Relaxed structures: P-6m2 WN(0001) on Pnma GdGaO3(100)

11 cells of WN(0001) on 2 of GdGaO3(100), with [41-50] along [010]; the film is strained by +4.9% and −0.9% in the plane and −1.4% along its normal. The learned potential PET-MAD placed the film on the substrate, for up to three pairs of terminations. DFT then relaxed up to 6 Å on each side of the interface, with the rest of the substrate held and the rest of the film rigid, and the same atoms of each slab alone.

The interface (28 Ga, 28 Gd, 44 N, 84 O and 44 W atoms), relaxed in r2SCAN+rVV10:
228
Lattice="0 7.5784 0 -10.5705 0 0 0 0 43.2" pbc="T T F"
O -7.02 0.148 6.664
O -1.735 0.148 6.664
O -7.021 3.644 6.662
O -1.736 3.644 6.662
O -10.012 1.896 7.275
O -4.726 1.896 7.275
Gd -7.769 5.686 7.293
Gd -2.484 5.686 7.293
Ga -5.401 0.13 7.629
Ga -0.116 0.13 7.629
Ga -5.403 3.662 7.627
Ga -0.117 3.662 7.627
O -5.602 5.684 7.625
O -0.316 5.684 7.625
Gd -7.876 1.897 7.752
Gd -2.591 1.897 7.752
O -9.004 4.185 8.594
O -3.719 4.185 8.594
O -9.005 7.183 8.594
O -3.719 7.183 8.594
O -6.291 0.395 9.297
O -1.006 0.395 9.297
O -6.295 3.39 9.293
O -1.009 3.39 9.293
Gd -10.424 5.684 9.91
Gd -5.139 5.684 9.91
O -8.491 1.895 10.065
O -3.206 1.895 10.065
Ga -7.94 0.022 10.263
Ga -2.655 0.022 10.263
Ga -7.94 3.769 10.264
Ga -2.655 3.769 10.264
O -7.388 5.684 10.392
O -2.103 5.684 10.392
Gd -5.368 1.895 10.676
Gd -0.083 1.895 10.676
O -9.503 4.203 11.398
O -4.218 4.203 11.398
O -9.502 7.164 11.399
O -4.216 7.164 11.399
O -6.88 0.392 11.935
O -1.595 0.392 11.935
O -6.88 3.397 11.935
O -1.595 3.397 11.935
Gd -8.016 5.684 12.693
Gd -2.731 5.684 12.693
O -10.043 1.895 12.875
O -4.758 1.895 12.875
Ga -5.285 0 13.041
Ga 0 0 13.041
Ga -5.285 3.789 13.041
Ga 0 3.789 13.041
O -5.813 5.684 13.207
O -0.527 5.684 13.207
Gd -7.84 1.895 13.389
Gd -2.554 1.895 13.389
O -8.975 4.181 14.146
O -3.69 4.181 14.146
O -8.975 7.186 14.146
O -3.69 7.186 14.146
O -6.333 0.392 14.7
O -1.048 0.392 14.7
O -6.333 3.397 14.7
O -1.048 3.397 14.7
Gd -10.482 5.684 15.457
Gd -5.197 5.684 15.457
O -8.455 1.895 15.639
O -3.17 1.895 15.639
Ga -7.928 0 15.805
Ga -2.643 0 15.805
Ga -7.928 3.789 15.805
Ga -2.643 3.789 15.805
O -7.4 5.684 15.971
O -2.115 5.684 15.971
Gd -5.374 1.895 16.153
Gd -0.088 1.895 16.153
O -9.523 4.181 16.91
O -4.238 4.181 16.91
O -9.523 7.186 16.91
O -4.238 7.186 16.91
O -6.88 0.392 17.464
O -1.595 0.392 17.464
O -6.88 3.397 17.464
O -1.595 3.397 17.464
Gd -8.016 5.684 18.221
Gd -2.731 5.684 18.221
O -10.043 1.895 18.403
O -4.758 1.895 18.403
Ga -5.285 0 18.569
Ga 0 0 18.569
Ga -5.285 3.789 18.569
Ga 0 3.789 18.569
O -5.813 5.684 18.735
O -0.527 5.684 18.735
Gd -7.84 1.895 18.917
Gd -2.554 1.895 18.917
O -8.975 4.181 19.674
O -3.69 4.181 19.674
O -8.975 7.186 19.674
O -3.69 7.186 19.674
O -1.077 0.349 20.219
O -6.369 0.364 20.235
O -6.347 3.351 20.204
O -1.032 3.38 20.23
Gd -10.484 5.665 20.965
Gd -5.157 5.711 20.989
O -8.397 1.903 21.232
O -3.21 1.931 21.175
Ga -2.692 0.018 21.336
Ga -2.624 3.805 21.329
Ga -7.946 7.521 21.312
Ga -7.892 3.801 21.377
O -7.364 5.653 21.61
O -2.104 5.68 21.573
Gd -5.436 1.809 21.7
Gd -0.086 1.763 21.713
O -4.323 4.036 22.347
O -9.497 7.175 22.334
O -4.306 7.324 22.317
O -9.557 4.271 22.637
O -1.555 3.346 22.938
O -1.657 0.487 22.979
O -6.832 3.37 22.992
O -6.852 0.26 23.184
Gd -8.392 5.86 23.805
O -9.927 1.851 23.855
Gd -2.318 5.972 23.875
Ga -5.21 4.025 23.992
Gd -2.99 1.951 24.134
Ga -0.151 3.601 24.196
Gd -7.763 1.916 24.384
O -5.141 2.27 24.695
Ga -5.661 7.349 24.709
O -3.381 4.261 24.818
O -6.091 5.432 24.761
O -0.295 6.463 24.793
O -3.811 7.31 24.841
Ga -0.464 0.779 24.956
O -8.728 4.252 25.62
O -8.383 7.356 25.738
W -10.543 3.761 26.786
W -2.979 4.358 26.768
W -4.899 2.359 26.868
W -5.768 5.144 26.934
W -0.881 6.359 26.873
W -3.756 7.195 26.868
W -6.736 0.269 27.006
W -1.867 1.628 26.98
W -9.529 0.945 27.131
W -7.675 3.106 27.126
W -8.587 5.773 27.093
N -4.528 3.996 28.289
N -2.541 6.034 28.252
N -0.65 0.509 28.412
N -3.564 1.263 28.369
N -6.388 1.923 28.386
N -1.688 3.341 28.382
N -10.293 5.305 28.363
N -5.353 6.73 28.353
N -9.404 2.662 28.471
N -7.354 4.748 28.469
N -8.299 7.408 28.556
W -2.93 4.457 29.715
W -6.673 0.284 29.805
W -9.613 0.986 29.8
W -1.951 1.698 29.757
W -4.809 2.404 29.766
W -7.687 3.038 29.784
W -0.077 3.776 29.761
W -5.733 5.134 29.781
W -8.678 5.81 29.841
W -0.965 6.474 29.751
W -3.809 7.167 29.773
N -0.642 0.539 31.206
N -3.522 1.232 31.191
N -6.406 1.913 31.204
N -9.281 2.604 31.236
N -1.615 3.293 31.224
N -4.486 3.99 31.203
N -7.366 4.662 31.209
N -10.268 5.368 31.2
N -2.555 6.053 31.184
N -5.439 6.744 31.202
N -8.323 7.442 31.239
W -6.707 0.285 32.61
W -9.59 0.974 32.61
W -1.903 1.663 32.61
W -4.785 2.352 32.61
W -7.668 3.041 32.61
W -10.551 3.73 32.61
W -2.863 4.419 32.61
W -5.746 5.108 32.61
W -8.629 5.797 32.61
W -0.942 6.486 32.61
W -3.824 7.175 32.61
N -0.645 0.549 33.94
N -3.527 1.238 33.94
N -6.41 1.927 33.94
N -9.293 2.616 33.94
N -1.606 3.305 33.94
N -4.489 3.994 33.94
N -7.371 4.682 33.94
N -10.254 5.371 33.94
N -2.567 6.06 33.94
N -5.449 6.749 33.94
N -8.332 7.438 33.94
W -6.805 0.406 35.504
W -9.688 1.095 35.504
W -2 1.784 35.504
W -4.883 2.473 35.504
W -7.766 3.162 35.504
W -0.079 3.851 35.504
W -2.961 4.54 35.504
W -5.844 5.229 35.504
W -8.727 5.918 35.504
W -1.039 6.607 35.504
W -3.922 7.296 35.504
N -8.436 0.006 36.594
N -0.749 0.695 36.594
N -3.631 1.384 36.594
N -6.514 2.072 36.594
N -9.397 2.761 36.594
N -1.71 3.45 36.594
N -4.592 4.139 36.594
N -7.475 4.828 36.594
N -10.358 5.517 36.594
N -2.67 6.206 36.594
N -5.553 6.895 36.594

The strained slab of P-6m2 WN(0001) alone (44 N and 44 W atoms), relaxed in r2SCAN+rVV10:
88
Lattice="0 7.5784 0 -10.5705 0 0 0 0 23.04" pbc="T T F"
W -6.696 0.239 6.733
W -9.579 0.927 6.733
W -1.891 1.616 6.733
W -4.774 2.305 6.733
W -7.657 2.994 6.733
W -10.54 3.683 6.733
W -2.852 4.372 6.733
W -5.735 5.061 6.733
W -8.618 5.75 6.733
W -0.93 6.439 6.733
W -3.813 7.128 6.733
N -0.65 0.533 8.124
N -3.533 1.222 8.124
N -6.415 1.911 8.124
N -9.298 2.6 8.124
N -1.611 3.289 8.124
N -4.494 3.978 8.124
N -7.376 4.667 8.124
N -10.259 5.356 8.124
N -2.572 6.045 8.124
N -5.455 6.734 8.124
N -8.337 7.423 8.124
W -6.728 0.265 9.495
W -9.611 0.954 9.495
W -1.924 1.643 9.495
W -4.807 2.332 9.495
W -7.689 3.021 9.495
W -0.002 3.71 9.495
W -2.885 4.399 9.495
W -5.767 5.088 9.495
W -8.65 5.777 9.495
W -0.963 6.466 9.495
W -3.846 7.155 9.495
N -0.632 0.499 10.936
N -3.515 1.188 10.936
N -6.398 1.876 10.936
N -9.281 2.565 10.936
N -1.593 3.254 10.936
N -4.476 3.943 10.936
N -7.359 4.632 10.936
N -10.242 5.321 10.936
N -2.554 6.01 10.936
N -5.437 6.699 10.936
N -8.32 7.388 10.936
W -6.701 0.246 12.336
W -9.584 0.935 12.336
W -1.896 1.624 12.336
W -4.779 2.313 12.336
W -7.662 3.002 12.336
W -10.544 3.691 12.336
W -2.857 4.38 12.336
W -5.74 5.069 12.336
W -8.623 5.758 12.336
W -0.935 6.446 12.336
W -3.818 7.135 12.336
N -0.638 0.509 13.666
N -3.521 1.198 13.666
N -6.404 1.887 13.666
N -9.287 2.576 13.666
N -1.599 3.265 13.666
N -4.482 3.954 13.666
N -7.365 4.643 13.666
N -10.248 5.332 13.666
N -2.56 6.021 13.666
N -5.443 6.71 13.666
N -8.326 7.399 13.666
W -6.798 0.367 15.23
W -9.681 1.056 15.23
W -1.994 1.745 15.23
W -4.877 2.434 15.23
W -7.759 3.123 15.23
W -0.072 3.812 15.23
W -2.955 4.501 15.23
W -5.838 5.19 15.23
W -8.72 5.879 15.23
W -1.033 6.568 15.23
W -3.916 7.257 15.23
N -0.742 0.655 16.32
N -3.625 1.344 16.32
N -6.508 2.033 16.32
N -9.39 2.722 16.32
N -1.703 3.411 16.32
N -4.586 4.1 16.32
N -7.469 4.789 16.32
N -10.351 5.478 16.32
N -2.664 6.167 16.32
N -5.547 6.856 16.32
N -8.43 7.545 16.32

The interface (28 Ga, 28 Gd, 44 N, 84 O and 44 W atoms), relaxed in r2SCAN+rVV10:
228
Lattice="0 7.5784 0 -10.5705 0 0 0 0 43.2" pbc="T T F"
O -7.02 0.148 6.681
O -1.735 0.148 6.681
O -7.021 3.644 6.679
O -1.736 3.644 6.679
O -10.012 1.896 7.292
O -4.726 1.896 7.292
Gd -7.769 5.686 7.31
Gd -2.484 5.686 7.31
Ga -5.401 0.13 7.646
Ga -0.116 0.13 7.646
Ga -5.403 3.662 7.645
Ga -0.117 3.662 7.645
O -5.602 5.684 7.643
O -0.316 5.684 7.643
Gd -7.876 1.897 7.77
Gd -2.591 1.897 7.77
O -9.004 4.185 8.611
O -3.719 4.185 8.611
O -9.005 7.183 8.611
O -3.719 7.183 8.611
O -6.291 0.395 9.314
O -1.006 0.395 9.314
O -6.295 3.39 9.311
O -1.009 3.39 9.311
Gd -10.424 5.684 9.927
Gd -5.139 5.684 9.927
O -8.491 1.895 10.082
O -3.206 1.895 10.082
Ga -7.94 0.022 10.28
Ga -2.655 0.022 10.28
Ga -7.94 3.769 10.281
Ga -2.655 3.769 10.281
O -7.388 5.684 10.409
O -2.103 5.684 10.409
Gd -5.368 1.895 10.694
Gd -0.083 1.895 10.694
O -9.503 4.203 11.416
O -4.218 4.203 11.416
O -9.502 7.164 11.416
O -4.216 7.164 11.416
O -6.88 0.392 11.953
O -1.595 0.392 11.953
O -6.88 3.397 11.953
O -1.595 3.397 11.953
Gd -8.016 5.684 12.71
Gd -2.731 5.684 12.71
O -10.043 1.895 12.892
O -4.758 1.895 12.892
Ga -5.285 0 13.058
Ga 0 0 13.058
Ga -5.285 3.789 13.058
Ga 0 3.789 13.058
O -5.813 5.684 13.224
O -0.527 5.684 13.224
Gd -7.84 1.895 13.406
Gd -2.554 1.895 13.406
O -8.975 4.181 14.163
O -3.69 4.181 14.163
O -8.975 7.186 14.163
O -3.69 7.186 14.163
O -6.333 0.392 14.717
O -1.048 0.392 14.717
O -6.333 3.397 14.717
O -1.048 3.397 14.717
Gd -10.482 5.684 15.474
Gd -5.197 5.684 15.474
O -8.455 1.895 15.656
O -3.17 1.895 15.656
Ga -7.928 0 15.822
Ga -2.643 0 15.822
Ga -7.928 3.789 15.822
Ga -2.643 3.789 15.822
O -7.4 5.684 15.988
O -2.115 5.684 15.988
Gd -5.374 1.895 16.17
Gd -0.088 1.895 16.17
O -9.523 4.181 16.927
O -4.238 4.181 16.927
O -9.523 7.186 16.927
O -4.238 7.186 16.927
O -6.88 0.392 17.481
O -1.595 0.392 17.481
O -6.88 3.397 17.481
O -1.595 3.397 17.481
Gd -8.016 5.684 18.238
Gd -2.731 5.684 18.238
O -10.043 1.895 18.421
O -4.758 1.895 18.421
Ga -5.285 0 18.586
Ga 0 0 18.586
Ga -5.285 3.789 18.586
Ga 0 3.789 18.586
O -5.813 5.684 18.752
O -0.527 5.684 18.752
Gd -7.84 1.895 18.934
Gd -2.554 1.895 18.934
O -8.975 4.181 19.692
O -3.69 4.181 19.692
O -8.975 7.186 19.692
O -3.69 7.186 19.692
O -6.355 0.406 20.25
O -1.058 0.373 20.267
O -6.355 3.392 20.26
O -1.04 3.403 20.271
Gd -10.487 5.682 20.952
Gd -5.209 5.681 20.965
O -8.456 1.916 21.223
O -3.136 1.874 21.204
Ga -7.93 0.013 21.36
Ga -7.918 3.788 21.397
Ga -2.644 3.782 21.387
Ga -2.643 7.559 21.36
O -7.402 5.692 21.541
O -2.109 5.689 21.612
Gd -5.374 1.897 21.738
Gd -0.119 1.861 21.763
O -4.332 4.092 22.299
O -4.277 7.249 22.313
O -9.594 7.251 22.312
O -9.483 4.282 22.482
O -1.619 3.324 23.042
O -6.894 0.363 23.107
O -1.496 0.437 23.192
O -6.947 3.408 23.178
Gd -7.91 5.73 23.82
Ga -0.039 3.873 23.942
Gd -2.722 5.685 23.918
Ga -5.217 3.878 24.001
Ga -10.502 7.374 23.997
Ga -5.157 7.502 23.99
O -4.96 1.883 24.069
O -10.045 2.129 24.103
O -5.757 5.711 24.207
O -0.521 5.586 24.376
Gd -7.91 1.773 24.703
Gd -2.72 1.907 24.756
O -3.605 3.969 24.875
O -8.93 7.382 24.873
O -3.553 7.431 24.897
O -8.431 4.068 25.543
N -0.817 3.421 26.948
N -8.502 4.115 26.891
N -1.772 0.703 26.967
N -9.429 1.384 27.01
N -6.606 2.042 26.958
N -3.68 2.698 27.029
N -5.619 4.779 27.015
N -2.732 5.51 27
N -10.408 6.203 27.033
N -7.529 6.875 27.024
N -4.659 7.561 27.06
W -6.285 0.393 28.137
W -0.504 1.793 28.116
W -5.321 3.151 28.123
W -2.434 3.857 28.123
W -10.156 4.55 28.123
W -4.376 5.901 28.115
W -1.476 6.609 28.095
W -9.161 7.303 28.13
W -3.407 1.077 28.166
W -8.2 2.465 28.17
W -7.223 5.246 28.166
N -8.539 4.091 29.538
N -1.809 0.611 29.607
N -9.504 1.307 29.621
N -6.599 1.995 29.607
N -3.734 2.682 29.63
N -0.863 3.373 29.593
N -5.648 4.745 29.631
N -2.784 5.442 29.629
N -10.477 6.141 29.642
N -7.579 6.833 29.638
N -4.708 7.493 29.659
W -6.302 0.392 31.005
W -3.414 1.071 31.004
W -0.537 1.77 30.988
W -8.219 2.468 30.985
W -5.336 3.142 30.998
W -2.456 3.834 30.992
W -10.143 4.522 30.983
W -7.261 5.212 30.998
W -4.376 5.896 31.004
W -1.5 6.588 30.992
W -9.187 7.28 31.001
N -1.795 0.648 32.379
N -9.482 1.337 32.379
N -6.6 2.026 32.379
N -3.717 2.715 32.379
N -0.834 3.404 32.379
N -8.521 4.093 32.379
N -5.639 4.782 32.379
N -2.756 5.471 32.379
N -10.443 6.16 32.379
N -7.561 6.849 32.379
N -4.678 7.538 32.379
W -6.265 0.425 33.84
W -3.382 1.114 33.84
W -0.499 1.803 33.84
W -8.187 2.492 33.84
W -5.304 3.18 33.84
W -2.421 3.869 33.84
W -10.109 4.558 33.84
W -7.226 5.247 33.84
W -4.343 5.936 33.84
W -1.46 6.625 33.84
W -9.148 7.314 33.84
N -1.772 0.676 35.176
N -9.46 1.365 35.176
N -6.577 2.054 35.176
N -3.694 2.743 35.176
N -0.811 3.432 35.176
N -8.499 4.121 35.176
N -5.616 4.81 35.176
N -2.733 5.498 35.176
N -10.421 6.187 35.176
N -7.538 6.876 35.176
N -4.655 7.565 35.176
W -6.285 0.406 36.599
W -3.403 1.095 36.599
W -0.52 1.784 36.599
W -8.207 2.473 36.599
W -5.325 3.162 36.599
W -2.442 3.851 36.599
W -10.129 4.54 36.599
W -7.246 5.229 36.599
W -4.364 5.918 36.599
W -1.481 6.607 36.599
W -9.168 7.295 36.599

The strained slab of P-6m2 WN(0001) alone (44 N and 44 W atoms), relaxed in r2SCAN+rVV10:
88
Lattice="0 7.5784 0 -10.5705 0 0 0 0 23.04" pbc="T T F"
N -4.608 0.001 6.733
N -1.725 0.689 6.733
N -9.413 1.378 6.733
N -6.53 2.067 6.733
N -3.647 2.756 6.733
N -0.764 3.445 6.733
N -8.452 4.134 6.733
N -5.569 4.823 6.733
N -2.687 5.512 6.733
N -10.374 6.201 6.733
N -7.491 6.89 6.733
W -6.258 0.409 7.812
W -3.375 1.098 7.812
W -0.492 1.786 7.812
W -8.18 2.475 7.812
W -5.297 3.164 7.813
W -2.414 3.853 7.813
W -10.102 4.542 7.812
W -7.219 5.231 7.812
W -4.336 5.92 7.811
W -1.453 6.609 7.812
W -9.14 7.298 7.812
N -1.84 0.588 9.362
N -9.527 1.277 9.362
N -6.644 1.966 9.362
N -3.761 2.655 9.362
N -0.878 3.344 9.362
N -8.566 4.032 9.363
N -5.684 4.721 9.363
N -2.801 5.41 9.363
N -10.488 6.099 9.363
N -7.605 6.788 9.363
N -4.723 7.477 9.363
W -6.333 0.349 10.708
W -3.451 1.038 10.708
W -0.568 1.727 10.708
W -8.255 2.416 10.708
W -5.372 3.104 10.708
W -2.49 3.793 10.708
W -10.177 4.482 10.708
W -7.294 5.171 10.708
W -4.412 5.86 10.708
W -1.529 6.549 10.708
W -9.216 7.238 10.708
N -1.827 0.606 12.097
N -9.514 1.295 12.097
N -6.631 1.984 12.097
N -3.749 2.673 12.097
N -0.866 3.362 12.097
N -8.553 4.051 12.097
N -5.671 4.739 12.097
N -2.788 5.428 12.097
N -10.475 6.117 12.097
N -7.593 6.806 12.097
N -4.71 7.495 12.097
W -6.297 0.382 13.558
W -3.414 1.071 13.558
W -0.531 1.76 13.558
W -8.219 2.449 13.558
W -5.336 3.138 13.558
W -2.453 3.827 13.558
W -10.141 4.516 13.558
W -7.258 5.205 13.558
W -4.375 5.894 13.558
W -1.492 6.583 13.558
W -9.18 7.272 13.558
N -1.804 0.633 14.894
N -9.492 1.322 14.894
N -6.609 2.011 14.894
N -3.726 2.7 14.894
N -0.843 3.389 14.894
N -8.531 4.078 14.894
N -5.648 4.767 14.894
N -2.765 5.456 14.894
N -10.453 6.145 14.894
N -7.57 6.834 14.894
N -4.687 7.523 14.894
W -6.317 0.363 16.317
W -3.434 1.052 16.317
W -0.552 1.741 16.317
W -8.239 2.43 16.317
W -5.356 3.119 16.317
W -2.474 3.808 16.317
W -10.161 4.497 16.317
W -7.278 5.186 16.317
W -4.396 5.875 16.317
W -1.513 6.564 16.317
W -9.2 7.253 16.317
